Relaxed structures: Fm-3m MgSe(100) on Fm-3m Li2Te(111)

6 cells of MgSe(100) on 5 of Li2Te(111), with [01-1] along [1-21]; the film is strained by +3.0% and −0.9% in the plane and −0.4% along its normal. The learned potential PET-MAD placed the film on the substrate, for up to three pairs of terminations. DFT then relaxed up to 6 Å on each side of the interface, with the rest of the substrate held and the rest of the film rigid, and the same atoms of each slab alone.

The interface (50 Li, 42 Mg, 42 Se and 25 Te atoms), relaxed in r2SCAN+rVV10:
159
Lattice="0 7.9413 0 -11.4622 -3.9706 0 0 0 50.4" pbc="T T F"
Li -9.163 -2.644 7.561
Li -11.455 1.327 7.561
Li -6.871 1.327 7.561
Li -2.286 1.327 7.561
Li -4.578 5.297 7.561
Te -11.457 -1.322 8.228
Te -6.872 -1.322 8.228
Te -9.165 2.649 8.228
Te -4.58 2.649 8.228
Te -2.288 6.619 8.228
Li -11.455 -3.966 9.194
Li -9.162 0.005 9.194
Li -4.577 0.005 9.194
Li -6.87 3.975 9.194
Li -2.285 3.975 9.194
Li -6.878 -1.324 11.039
Li -9.171 2.646 11.039
Li -4.586 2.646 11.039
Li -0.001 2.646 11.039
Li -2.293 6.617 11.039
Te -9.17 0 11.977
Te -4.585 0 11.977
Te 0 0 11.977
Te -6.877 3.971 11.977
Te -2.292 3.971 11.977
Li -9.17 -2.647 12.913
Li -6.877 1.324 12.913
Li -2.292 1.324 12.913
Li -4.585 5.294 12.913
Li 0 5.294 12.913
Li -9.17 0 14.785
Li -4.585 0 14.785
Li 0 0 14.785
Li -6.877 3.971 14.785
Li -2.292 3.971 14.785
Te -9.17 -2.647 15.721
Te -6.877 1.324 15.721
Te -2.292 1.324 15.721
Te -4.585 5.294 15.721
Te 0 5.294 15.721
Li -6.877 -1.323 16.657
Li -9.17 2.647 16.657
Li -4.585 2.647 16.657
Li 0 2.647 16.657
Li -2.292 6.618 16.657
Li -9.17 -2.647 18.528
Li -6.877 1.324 18.528
Li -2.292 1.324 18.528
Li -4.585 5.294 18.528
Li 0 5.294 18.528
Te -9.147 2.643 19.443
Te -0.021 2.645 19.44
Te -4.582 2.65 19.439
Te -6.894 -1.328 19.455
Te -2.282 6.614 19.456
Li -9.211 -0.009 20.385
Li -4.593 -0.005 20.378
Li -11.425 3.962 20.378
Li -6.851 3.967 20.398
Li -2.311 3.97 20.399
Li -6.885 -1.288 22.246
Li -4.58 2.64 22.242
Li -0.029 2.647 22.229
Li -9.148 2.651 22.23
Li -2.292 6.664 22.248
Te -4.603 0.038 23.131
Te -9.286 0.011 23.181
Te -11.359 3.989 23.156
Te -6.806 3.975 23.238
Te -2.341 3.977 23.248
Li -9.049 -2.569 24.01
Li -4.572 5.41 24
Li -0.107 5.387 24.005
Li -7.017 1.386 24.054
Li -2.181 1.391 24.077
Se -8.347 -2.266 26.492
Mg -10.156 -0.265 26.534
Se -8.259 1.702 26.478
Se -4.484 1.727 26.529
Se -0.736 1.708 26.482
Mg -6.43 3.709 26.48
Mg -2.574 3.718 26.481
Se -4.5 5.697 26.524
Se -0.652 5.684 26.502
Mg -10.306 3.709 26.579
Mg -6.347 -0.276 26.709
Mg -2.626 -0.289 26.736
Mg -8.336 -2.279 29.228
Se -10.219 -0.28 29.223
Mg -8.298 1.72 29.206
Mg -0.693 1.731 29.203
Mg -4.493 1.754 29.211
Se -10.233 3.687 29.235
Se -6.417 3.709 29.229
Se -2.577 3.714 29.233
Mg -0.656 5.656 29.237
Se -6.406 -0.291 29.285
Se -2.585 -0.291 29.297
Mg -4.5 5.643 29.256
Se -8.317 -2.261 31.957
Mg -10.227 -0.275 31.957
Mg -6.407 -0.275 31.957
Mg -2.586 -0.275 31.957
Se -8.317 1.71 31.957
Se -4.496 1.71 31.957
Se -0.675 1.71 31.957
Mg -10.227 3.695 31.957
Mg -6.407 3.695 31.957
Mg -2.586 3.695 31.957
Se -4.496 5.681 31.957
Se -0.675 5.681 31.957
Mg -8.317 -2.261 34.671
Se -10.227 -0.275 34.671
Se -6.407 -0.275 34.671
Se -2.586 -0.275 34.671
Mg -8.317 1.71 34.671
Mg -4.496 1.71 34.671
Mg -0.675 1.71 34.671
Se -10.227 3.695 34.671
Se -6.407 3.695 34.671
Se -2.586 3.695 34.671
Mg -4.496 5.681 34.671
Mg -0.675 5.681 34.671
Se -8.317 -2.261 37.385
Mg -10.227 -0.275 37.385
Mg -6.407 -0.275 37.385
Mg -2.586 -0.275 37.385
Se -8.317 1.71 37.385
Se -4.496 1.71 37.385
Se -0.675 1.71 37.385
Mg -10.227 3.695 37.385
Mg -6.407 3.695 37.385
Mg -2.586 3.695 37.385
Se -4.496 5.681 37.385
Se -0.675 5.681 37.385
Se -10.228 -0.279 40.059
Se -6.407 -0.279 40.059
Se -2.586 -0.279 40.059
Se -10.228 3.692 40.059
Se -6.407 3.692 40.059
Se -2.586 3.692 40.059
Mg -8.314 -2.259 40.16
Mg -8.314 1.712 40.16
Mg -4.493 1.712 40.16
Mg -0.672 1.712 40.16
Mg -4.493 5.683 40.16
Mg -0.672 5.683 40.16
Mg -10.226 -0.278 42.675
Mg -6.405 -0.278 42.675
Mg -2.584 -0.278 42.675
Mg -10.226 3.693 42.675
Mg -6.405 3.693 42.675
Mg -2.584 3.693 42.675
Se -8.315 -2.268 42.882
Se -8.315 1.703 42.882
Se -4.494 1.703 42.882
Se -0.673 1.703 42.882
Se -4.494 5.674 42.882
Se -0.673 5.673 42.882

The strained slab of Fm-3m MgSe(100) alone (42 Mg and 42 Se atoms), relaxed in r2SCAN+rVV10:
84
Lattice="0 7.9413 0 -11.4622 -3.9706 0 0 0 30.24" pbc="T T F"
Se -8.317 -2.267 6.888
Se -8.317 1.704 6.888
Se -4.496 1.704 6.888
Se -0.676 1.704 6.888
Se -4.496 5.675 6.888
Se -0.676 5.675 6.888
Mg -10.228 -0.281 7.117
Mg -6.407 -0.281 7.117
Mg -2.587 -0.281 7.117
Mg -10.228 3.69 7.117
Mg -6.407 3.69 7.117
Mg -2.587 3.69 7.117
Mg -8.316 -2.266 9.63
Mg -8.316 1.705 9.63
Mg -4.495 1.705 9.63
Mg -0.675 1.705 9.63
Mg -4.495 5.675 9.63
Mg -0.675 5.675 9.63
Se -10.227 -0.281 9.721
Se -6.406 -0.281 9.721
Se -2.585 -0.281 9.721
Se -10.227 3.69 9.721
Se -6.406 3.69 9.721
Se -2.585 3.69 9.721
Se -8.316 -2.265 12.406
Mg -10.226 -0.279 12.406
Mg -6.405 -0.279 12.406
Mg -2.584 -0.279 12.406
Se -8.316 1.706 12.406
Se -4.495 1.706 12.406
Se -0.674 1.706 12.406
Mg -10.226 3.691 12.406
Mg -6.405 3.691 12.406
Mg -2.584 3.691 12.406
Se -4.495 5.676 12.406
Se -0.674 5.677 12.406
Mg -8.316 -2.265 15.12
Se -10.226 -0.279 15.12
Se -6.405 -0.279 15.12
Se -2.584 -0.279 15.12
Mg -8.316 1.706 15.12
Mg -4.495 1.706 15.12
Mg -0.674 1.706 15.12
Se -10.226 3.691 15.12
Se -6.405 3.691 15.12
Se -2.584 3.691 15.12
Mg -4.495 5.676 15.12
Mg -0.674 5.677 15.12
Se -8.316 -2.265 17.834
Mg -10.226 -0.279 17.834
Mg -6.405 -0.279 17.834
Mg -2.584 -0.279 17.834
Se -8.316 1.706 17.834
Se -4.495 1.706 17.834
Se -0.674 1.706 17.834
Mg -10.226 3.691 17.834
Mg -6.405 3.691 17.834
Mg -2.584 3.691 17.834
Se -4.495 5.676 17.834
Se -0.674 5.677 17.834
Se -10.226 -0.283 20.508
Se -6.405 -0.283 20.508
Se -2.585 -0.283 20.508
Se -10.226 3.688 20.508
Se -6.405 3.688 20.508
Se -2.585 3.688 20.508
Mg -8.312 -2.263 20.608
Mg -8.312 1.708 20.608
Mg -4.491 1.708 20.608
Mg -0.671 1.708 20.608
Mg -4.491 5.679 20.608
Mg -0.671 5.679 20.608
Mg -10.224 -0.282 23.124
Mg -6.404 -0.282 23.124
Mg -2.583 -0.282 23.124
Mg -10.224 3.689 23.124
Mg -6.404 3.689 23.124
Mg -2.583 3.689 23.124
Se -8.313 -2.272 23.331
Se -8.313 1.699 23.331
Se -4.492 1.699 23.331
Se -0.672 1.699 23.331
Se -4.492 5.67 23.331
Se -0.672 5.67 23.331
